Relaxed crystal structures

KBF4 (Pnma), relaxed in r2SCAN+rVV10:
{"group": "Pnma", "cell": {"a": 8.487, "b": 5.316, "c": 6.879}, "sites": [["K", "4c", 0.1821, 0.25, 0.1606], ["B", "4c", 0.0678, 0.25, 0.6891], ["F", "4c", 0.1926, 0.25, 0.5564], ["F", "4c", 0.9231, 0.25, 0.5937], ["F", "8d", 0.0795, 0.0354, 0.8083]]}

KLiBeF4 (P63), relaxed in r2SCAN+rVV10:
{"group": "P6_3", "cell": {"a": 4.98, "c": 8.562}, "sites": [["K", "2a", 0, 0, 0], ["Be", "2b", "1/3", "2/3", 0.1972], ["Li", "2b", "1/3", "2/3", 0.8044], ["F", "2b", "1/3", "2/3", 0.0161], ["F", "6c", 0.3314, 0.3707, 0.2528]]}

K2Li2Be3F10 (P21212), relaxed in r2SCAN+rVV10:
{"group": "P2_12_12", "cell": {"a": 8.89, "b": 9.319, "c": 6.113}, "sites": [["K", "4c", 0.1814, 0.3071, 0.1431], ["Be", "2a", 0, 0, 0.0244], ["Be", "4c", 0.8208, 0.0921, 0.3704], ["Li", "4c", 0.0821, 0.1599, 0.632], ["F", "4c", 0.1819, 0.323, 0.6923], ["F", "4c", 0.9584, 0.1902, 0.3967], ["F", "4c", 0.2015, 0.0011, 0.5745], ["F", "4c", 0.8522, -0.0134, 0.1658], ["F", "4c", -0.0151, 0.139, 0.8957]]}

KLiBe2F6 (P-1), relaxed in r2SCAN+rVV10:
{"group": "P-1", "cell": {"a": 9.063, "b": 8.819, "c": 8.865, "alpha": 99.15, "beta": 95.21, "gamma": 91.55}, "sites": [["K", "1a", 0, 0, 0], ["K", "1g", 0, 0.5, 0.5], ["K", "1f", 0.5, 0, 0.5], ["K", "1e", 0.5, 0.5, 0], ["Li", "2i", 0.08, 0.3369, 0.846], ["Li", "2i", 0.3631, 0.8804, 0.1064], ["Be", "2i", 0.8895, 0.0608, 0.3153], ["Be", "2i", 0.3107, 0.1501, 0.9087], ["Be", "2i", 0.1434, 0.8802, 0.3756], ["Be", "2i", 0.8478, 0.3226, 0.1117], ["F", "2i", 0.2742, 0.3174, 0.9553], ["F", "2i", -0.0463, 0.2901, -0.0131], ["F", "2i", 0.9575, 0.2618, 0.6531], ["F", "2i", 0.1237, 0.5232, 0.7841], ["F", "2i", 0.2767, 0.8828, 0.2869], ["F", "2i", 0.3051, 0.0542, 0.0362], ["F", "2i", 0.3133, 0.7114, 0.9546], ["F", "2i", 0.5562, 0.8715, 0.1846], ["F", "2i", 0.8891, 0.1974, 0.2275], ["F", "2i", 0.0542, 0.033, 0.3642], ["F", "2i", 0.8351, -0.089, 0.2094], ["F", "2i", 0.7903, 0.0926, 0.4477]]}

KLiBe2F6 (P21), relaxed in r2SCAN+rVV10:
{"group": "P2_1", "cell": {"a": 11.073, "b": 5.165, "c": 9.991, "beta": 123.91}, "sites": [["K", "2a", 0.6365, 0.44, 0.2723], ["K", "2a", 0.1307, 0.4363, 0.0772], ["Li", "2a", 0.3814, 0.9607, 0.0891], ["Li", "2a", 0.6231, 0.9553, 0.4864], ["Be", "2a", 0.9773, 0.8185, 0.338], ["Be", "2a", 0.3129, 0.9546, 0.3118], ["Be", "2a", 0.9242, 0.824, 0.5869], ["Be", "2a", 0.6785, 0.9626, 0.0806], ["F", "2a", 0.443, 0.8673, 0.2978], ["F", "2a", 0.7669, 0.8405, 0.4553], ["F", "2a", 0.8125, 0.8038, 0.2232], ["F", "2a", 0.5557, 0.9434, 0.1054], ["F", "2a", 0.6679, 0.7452, 0.6499], ["F", "2a", 1.0251, 0.8201, 0.5184], ["F", "2a", 0.3576, 0.3199, 0.0726], ["F", "2a", 0.68, 0.292, 0.5551], ["F", "2a", 1.0352, 0.0712, 0.3087], ["F", "2a", 0.17, -0.079, 0.1395], ["F", "2a", 0.9669, 0.0681, 0.6981], ["F", "2a", 0.7278, 0.2394, 0.084]]}

KLiBe5F12 (P21), relaxed in r2SCAN+rVV10:
{"group": "P2_1", "cell": {"a": 11.832, "b": 4.69, "c": 11.605, "beta": 121.99}, "sites": [["K", "2a", 0.6648, 0.44, 0.4038], ["Be", "2a", 0.4208, 0.9311, 0.0842], ["Li", "2a", 0.6758, 0.9666, 0.6148], ["Be", "2a", 0.912, 0.94, 0.3366], ["Be", "2a", 0.4254, 0.9839, 0.3294], ["Be", "2a", 0.9246, 0.9354, 0.5899], ["Be", "2a", 0.6608, 0.9325, 0.0858], ["F", "2a", 0.3809, 0.8504, 0.1825], ["F", "2a", 0.8331, 0.848, 0.6321], ["F", "2a", 0.8058, 0.8489, 0.1913], ["F", "2a", 0.5756, 0.8793, 0.1508], ["F", "2a", 0.5754, 0.9153, 0.4227], ["F", "2a", 0.8555, 0.8828, 0.4296], ["F", "2a", 0.396, 0.2517, 0.0437], ["F", "2a", 0.6596, 0.3544, 0.6221], ["F", "2a", 0.9413, 0.2633, 0.3424], ["F", "2a", 0.4116, 0.3061, 0.3127], ["F", "2a", 0.9592, 0.2634, 0.6092], ["F", "2a", 0.6523, 0.2524, 0.0496]]}

K2Na(BF4)3 (P213), relaxed in r2SCAN+rVV10:
{"group": "P2_13", "cell": {"a": 10.329}, "sites": [["K", "4a", 0.8087, 0.8087, 0.8087], ["K", "4a", 0.286, 0.286, 0.286], ["Na", "4a", 0.5963, 0.5963, 0.5963], ["B", "12b", 0.2288, 0.3938, -0.0081], ["F", "12b", 0.2989, 0.2849, 0.95], ["F", "12b", 0.1089, 0.352, 0.0406], ["F", "12b", 0.2103, 0.4763, 0.8865], ["F", "12b", 0.2964, 0.4561, 0.091]]}

KLiBe2F6 (P3), relaxed in r2SCAN+rVV10:
{"group": "P3", "cell": {"a": 12.613, "c": 7.148}, "sites": [["K", "1a", 0, 0, 0], ["K", "1a", 0, 0, 0.4453], ["K", "1b", "1/3", "2/3", 0.6362], ["K", "3d", 0.4916, 0.483, -0.0292], ["Li", "3d", 0.0034, 0.2652, 0.1893], ["Be", "3d", 0.2496, 0.2346, 0.1944], ["Be", "3d", 0.01, 0.2426, 0.7585], ["Be", "3d", 0.2453, 0.2236, 0.779], ["Be", "3d", 0.0945, 0.43, 0.4828], ["Li", "3d", 0.3515, 0.4192, 0.4911], ["F", "3d", 0.0501, 0.4223, 0.2811], ["F", "3d", 0.3474, 0.3606, 0.2603], ["F", "3d", 0.0042, 0.3018, 0.5761], ["F", "3d", 0.3481, 0.3078, 0.6578], ["F", "3d", 0.1173, 0.212, 0.1895], ["F", "3d", 0.1373, 0.2506, 0.7764], ["F", "3d", 0.2416, 0.1219, 0.2852], ["F", "3d", 0.1796, 0.0812, 0.7326], ["F", "3d", -0.0174, 0.2925, 0.9314], ["F", "3d", 0.2918, 0.236, -0.0189], ["F", "3d", 0.225, 0.452, 0.4935], ["F", "3d", 0.0895, 0.5284, 0.6067]]}

K2Li2Be3F10 (Fdd2), relaxed in r2SCAN+rVV10:
{"group": "Fdd2", "cell": {"a": 14.865, "b": 17.641, "c": 6.672}, "sites": [["K", "16b", 0.0518, 0.1639, 0.13], ["Be", "8a", 0, 0, -0.0518], ["Be", "16b", 0.128, 0.239, 0.5632], ["Li", "16b", 0.0289, 0.1022, 0.5721], ["F", "16b", -0.0062, 0.0731, 0.8282], ["F", "16b", 0.0324, 0.2074, 0.5315], ["F", "16b", 0.1244, 0.0671, 0.4125], ["F", "16b", 0.1865, 0.1817, 0.6678], ["F", "16b", 0.1651, 0.2553, 0.3375]]}

K3Li3Be5F16 (P-1), relaxed in r2SCAN+rVV10:
{"group": "P-1", "cell": {"a": 11.315, "b": 9.432, "c": 9.807, "alpha": 99.44, "beta": 99.07, "gamma": 130.38}, "sites": [["K", "2i", 0.4149, 0.1141, 0.4629], ["K", "2i", 0.1847, 0.4218, 0.6891], ["K", "2i", 0.2117, 0.1228, -0.029], ["Li", "2i", 0.2699, 0.4424, 0.3682], ["Be", "2i", 0.4671, 0.42, 0.3037], ["Li", "2i", 0.446, 0.1018, 0.1222], ["Be", "2i", 0.2847, 0.8572, 0.7593], ["Be", "2i", 0.1229, 0.9593, 0.6062], ["Li", "2i", 0.9203, -0.0395, 0.6882], ["Be", "2i", 0.9251, 0.2293, 0.9034], ["Be", "2i", 0.036, 0.4681, 0.2161], ["F", "2i", 0.2808, 0.2425, 0.2916], ["F", "2i", 0.2609, 0.9323, 0.1659], ["F", "2i", 0.0488, 0.2169, 0.3851], ["F", "2i", 0.1059, 0.6419, 0.7179], ["F", "2i", 0.4918, 0.3445, 0.1659], ["F", "2i", 1.006, 0.1528, 0.87], ["F", "2i", 0.2041, 0.5805, 0.3247], ["F", "2i", 0.2577, 0.9526, 0.6595], ["F", "2i", 0.4719, 0.5858, 0.3087], ["F", "2i", 0.3567, -0.016, 0.9204], ["F", "2i", 0.1726, 0.142, 0.7083], ["F", "2i", -0.0148, 0.3053, 0.078], ["F", "2i", 0.4056, 0.5349, 0.5629], ["F", "2i", 0.3926, 0.826, 0.7189], ["F", "2i", 0.112, 0.9485, 0.4469], ["F", "2i", 0.0113, 0.5959, 0.1545]]}

KLiBe2F6 (P42/nnm), relaxed in r2SCAN+rVV10:
{"group": "P4_2/nnm", "origin": 2, "cell": {"a": 9.172, "c": 9.21}, "sites": [["K", "4e", 0, 0, 0.5], ["Li", "4d", 0.25, 0.25, 0], ["Be", "8i", 0.5076, 0.25, 0.75], ["F", "8m", 0.1108, 0.8892, 0.2485], ["F", "16n", 0.0825, 0.2418, 0.6121]]}

NaLiBe2F6 (P42/nnm), relaxed in r2SCAN+rVV10:
{"group": "P4_2/nnm", "origin": 2, "cell": {"a": 8.756, "c": 9.342}, "sites": [["Na", "4e", 0, 0, 0.5], ["Li", "4d", 0.25, 0.25, 0], ["Be", "8i", 0.5073, 0.25, 0.75], ["F", "8m", 0.1127, 0.8873, 0.2065], ["F", "16n", 0.0855, 0.2026, 0.6195]]}

K2Na(BF4)3 (P213), relaxed in r2SCAN+rVV10:
{"group": "P2_13", "cell": {"a": 10.208}, "sites": [["K", "4a", 0.0703, 0.0703, 0.0703], ["K", "4a", 0.3658, 0.3658, 0.3658], ["Na", "4a", 0.5806, 0.5806, 0.5806], ["B", "12b", 0.237, 0.358, 0.0097], ["F", "12b", 0.2749, 0.2254, 0.9974], ["F", "12b", 0.1043, 0.3682, -0.0269], ["F", "12b", 0.3121, 0.4354, 0.9249], ["F", "12b", 0.2536, 0.3988, 0.1377]]}

K2Li2Be3F10 (Fdd2), relaxed in r2SCAN+rVV10:
{"group": "Fdd2", "cell": {"a": 15.106, "b": 17.997, "c": 6.224}, "sites": [["K", "16b", 0.0516, 0.1758, 0.13], ["Be", "8a", 0, 0, 0.0098], ["Be", "16b", 0.1336, 0.2243, 0.6192], ["Li", "16b", 0.039, 0.0909, 0.6142], ["F", "16b", 0.0582, 0.053, 0.8843], ["F", "16b", 0.039, 0.1955, 0.5805], ["F", "16b", 0.1144, 0.059, 0.3925], ["F", "16b", 0.1743, 0.1858, 0.8125], ["F", "16b", 0.1893, 0.2015, 0.4105]]}

K2Li2Be3F10 (P2/c), relaxed in r2SCAN+rVV10:
{"group": "P2/n", "cell": {"a": 11.892, "b": 6.099, "c": 12.01, "beta": 76.73}, "sites": [["K", "4g", 0.9718, 0.8154, 0.8796], ["K", "4g", 0.3669, 0.4455, 0.9686], ["Be", "2e", 0.75, 0.7189, 0.75], ["Be", "2f", 0.25, 0.6181, 0.75], ["Be", "4g", 0.6571, 0.0691, 0.894], ["Be", "4g", 0.3909, 0.2737, 0.6544], ["Li", "4g", 0.8786, 0.3219, 0.8014], ["Li", "4g", 0.3046, -0.0029, 0.873], ["F", "4g", -0.016, 0.3377, 0.897], ["F", "4g", 0.788, 0.1061, 0.873], ["F", "4g", 0.9044, 0.2734, 0.6412], ["F", "4g", 0.6436, 0.8563, 0.8187], ["F", "4g", 0.7977, 0.5838, 0.8365], ["F", "4g", 0.3866, -0.0075, -0.0191], ["F", "4g", 0.3768, 0.2171, 0.78], ["F", "4g", 0.1489, 0.0832, 0.9118], ["F", "4g", 0.3124, 0.4793, 0.6435], ["F", "4g", 0.3425, 0.7464, 0.7906]]}
